Relaxed structures: Fm-3m NaF(100) on P4/nmm WO3(001)

5 cells of NaF(100) on 2 of WO3(001), with [031] along [110]; the film is strained by +4.3% and +4.3% in the plane and −1.4% along its normal. The learned potential PET-MAD placed the film on the substrate, for up to three pairs of terminations. DFT then relaxed up to 6 Å on each side of the interface, with the rest of the substrate held and the rest of the film rigid, and the same atoms of each slab alone.

The interface (40 F, 40 Na, 72 O and 24 W atoms), relaxed in r2SCAN+rVV10:
176
Lattice="5.3025 5.3025 0 -5.3025 5.3025 0 0 0 56" pbc="T T F"
O 0 2.65 7.057
O 0 7.953 7.057
W 0.006 2.653 8.742
W 0.006 7.955 8.742
O -3.957 4.006 9.007
O -1.36 3.998 9.007
O 1.346 4.006 9.007
O 3.942 3.998 9.007
O -3.952 6.601 9.017
O -1.353 6.601 9.019
O 1.351 6.601 9.017
O 3.949 6.601 9.019
W -2.647 5.304 9.433
W 2.656 5.304 9.433
O -0.003 2.655 11.065
O -0.003 7.958 11.065
O -2.65 5.3 11.151
O 2.653 5.3 11.151
W 0 2.651 12.819
W 0 7.954 12.819
O -1.326 1.326 13.076
O 1.326 1.326 13.076
O -3.977 3.977 13.076
O -1.326 3.977 13.076
O 1.326 3.977 13.076
O 3.977 3.977 13.076
O -1.326 6.628 13.076
O 1.326 6.628 13.076
W -2.651 5.303 13.333
W 2.651 5.303 13.333
O 0 2.651 14.987
O 0 7.954 14.987
O -2.651 5.303 15.086
O 2.651 5.303 15.086
W 0 2.651 16.74
W 0 7.954 16.74
O -1.326 1.326 16.996
O 1.326 1.326 16.996
O -3.977 3.977 16.996
O -1.326 3.977 16.996
O 1.326 3.977 16.996
O 3.977 3.977 16.996
O -1.326 6.628 16.996
O 1.326 6.628 16.996
W -2.651 5.303 17.253
W 2.651 5.303 17.253
O 0 2.651 18.907
O 0 7.954 18.907
O -2.651 5.303 19.006
O 2.651 5.303 19.006
W 0 2.651 20.66
W 0 7.954 20.66
O -1.326 1.326 20.917
O 1.326 1.326 20.917
O -3.977 3.977 20.917
O -1.326 3.977 20.917
O 1.326 3.977 20.917
O 3.977 3.977 20.917
O -1.326 6.628 20.917
O 1.326 6.628 20.917
W -2.651 5.303 21.173
W 2.651 5.303 21.173
O 0 2.651 22.827
O 0 7.954 22.827
O -2.651 5.303 22.926
O 2.651 5.303 22.926
W 0 2.651 24.58
W 0 7.954 24.58
O -1.326 1.326 24.837
O 1.326 1.326 24.837
O -3.977 3.977 24.837
O -1.326 3.977 24.837
O 1.326 3.977 24.837
O 3.977 3.977 24.837
O -1.326 6.628 24.837
O 1.326 6.628 24.837
W -2.651 5.302 25.123
W 2.651 5.303 25.123
O 0.003 2.655 26.769
O -0.002 7.953 26.777
O -2.648 5.298 26.866
O 2.648 5.306 26.866
W 0.014 2.642 28.494
W -0.017 7.962 28.501
O 1.308 1.349 28.888
O -1.299 1.352 28.899
O -1.297 3.948 28.917
O 1.3 3.958 28.905
O -1.302 6.65 28.902
O 1.298 6.658 28.919
O -1.306 9.262 28.891
O 1.301 9.254 28.907
W -2.643 5.283 29.185
W 2.639 5.32 29.185
O -2.66 5.307 30.871
O 2.663 5.303 30.871
F -0.048 7.971 32.965
F 2.058 3.658 33.114
Na -3.216 3.779 33.081
F -1.034 4.779 33.12
Na 4.143 4.803 33.077
Na 1.061 5.837 33.084
F -4.36 5.862 33.109
Na -2.182 6.861 33.08
F 3.141 6.984 33.115
Na -0.05 2.669 33.176
F -3.24 3.743 35.341
F 4.181 4.782 35.338
F 1.024 5.861 35.342
F -2.161 6.899 35.34
Na -0.05 7.972 35.302
F -0.049 2.668 35.397
Na 2.074 3.717 35.361
Na -1.097 4.793 35.363
Na -4.304 5.849 35.359
Na 3.13 6.924 35.361
Na -0.05 2.67 37.629
Na -3.236 3.731 37.608
F 2.074 3.731 37.615
F -1.11 4.794 37.616
Na 4.192 4.787 37.607
F -4.292 5.849 37.615
Na 1.011 5.856 37.608
Na -2.167 6.912 37.607
F 3.13 6.913 37.616
F -0.05 7.973 37.595
F -0.05 2.671 39.871
F -3.231 3.731 39.871
Na 2.071 3.731 39.871
Na -1.11 4.792 39.871
F 4.192 4.792 39.871
Na -4.292 5.852 39.871
F 1.011 5.852 39.871
F -2.171 6.912 39.871
Na 3.132 6.912 39.871
Na -0.05 7.973 39.871
Na -0.05 2.671 42.112
Na -3.231 3.731 42.112
F 2.071 3.731 42.112
F -1.11 4.792 42.112
Na 4.192 4.792 42.112
F -4.292 5.852 42.112
Na 1.011 5.852 42.112
Na -2.171 6.912 42.112
F 3.132 6.912 42.112
F -0.05 7.973 42.112
F -0.05 2.671 44.353
F -3.231 3.731 44.353
Na 2.071 3.731 44.353
Na -1.11 4.792 44.353
F 4.192 4.792 44.353
Na -4.292 5.852 44.353
F 1.011 5.852 44.353
F -2.171 6.912 44.353
Na 3.132 6.912 44.353
Na -0.05 7.973 44.353
Na -0.043 2.675 46.616
Na -3.225 3.735 46.616
F 2.075 3.734 46.613
F -1.106 4.794 46.613
Na 4.199 4.795 46.616
F -4.287 5.855 46.613
Na 1.017 5.856 46.616
Na -2.164 6.916 46.616
F 3.136 6.915 46.613
F -0.046 7.976 46.613
F -0.05 2.669 48.891
F -3.231 3.729 48.891
Na 2.07 3.729 48.861
Na -1.111 4.79 48.861
F 4.192 4.79 48.891
Na -4.293 5.851 48.861
F 1.011 5.851 48.891
F -2.171 6.911 48.891
Na 3.131 6.911 48.861
Na -0.051 7.971 48.861

The strained slab of Fm-3m NaF(100) alone (40 F and 40 Na atoms), relaxed in r2SCAN+rVV10:
80
Lattice="5.3025 5.3025 0 -5.3025 5.3025 0 0 0 30.24" pbc="T T F"
Na -0.057 2.675 7.243
Na -3.237 3.73 7.245
F 2.067 3.731 7.214
F -1.119 4.792 7.209
Na 4.186 4.793 7.245
F -4.298 5.85 7.214
Na 1.001 5.861 7.244
Na -2.178 6.913 7.244
F 3.127 6.913 7.215
F -0.049 7.966 7.216
F -0.054 2.67 9.494
F -3.234 3.731 9.496
Na 2.067 3.73 9.489
Na -1.116 4.791 9.491
F 4.19 4.791 9.493
F 1.006 5.849 9.494
Na -4.296 5.852 9.49
F -2.173 6.913 9.492
Na 3.127 6.909 9.492
Na -0.053 7.972 9.491
Na -0.052 2.67 11.752
Na -3.236 3.73 11.753
F 2.071 3.731 11.752
F -1.111 4.792 11.754
Na 4.189 4.791 11.752
F -4.29 5.854 11.752
Na 1.008 5.851 11.751
Na -2.174 6.913 11.753
F 3.13 6.911 11.752
F -0.051 7.974 11.753
F -0.051 2.673 14.011
F -3.233 3.734 14.011
Na 2.07 3.734 14.011
Na -1.112 4.794 14.011
F 4.191 4.794 14.011
Na -4.293 5.855 14.011
F 1.009 5.855 14.011
F -2.172 6.915 14.011
Na 3.13 6.915 14.011
Na -0.051 7.976 14.011
Na -0.051 2.673 16.252
Na -3.233 3.734 16.252
F 2.07 3.734 16.252
F -1.112 4.794 16.252
Na 4.191 4.794 16.252
F -4.293 5.855 16.252
Na 1.009 5.855 16.252
Na -2.172 6.915 16.252
F 3.13 6.915 16.252
F -0.051 7.976 16.252
F -0.051 2.673 18.494
F -3.233 3.734 18.494
Na 2.07 3.734 18.494
Na -1.112 4.794 18.494
F 4.191 4.794 18.494
Na -4.293 5.855 18.494
F 1.009 5.855 18.494
F -2.172 6.915 18.494
Na 3.13 6.915 18.494
Na -0.051 7.976 18.494
Na -0.045 2.677 20.756
Na -3.226 3.738 20.756
F 2.074 3.736 20.753
F -1.107 4.797 20.753
Na 4.197 4.798 20.756
F -4.289 5.857 20.753
Na 1.016 5.859 20.756
Na -2.166 6.919 20.756
F 3.135 6.918 20.753
F -0.047 7.979 20.753
F -0.051 2.672 23.031
F -3.233 3.732 23.031
Na 2.069 3.732 23.001
Na -1.113 4.793 23.001
F 4.191 4.793 23.031
Na -4.294 5.853 23.001
F 1.009 5.853 23.031
F -2.172 6.914 23.031
Na 3.129 6.914 23.001
Na -0.052 7.974 23.001
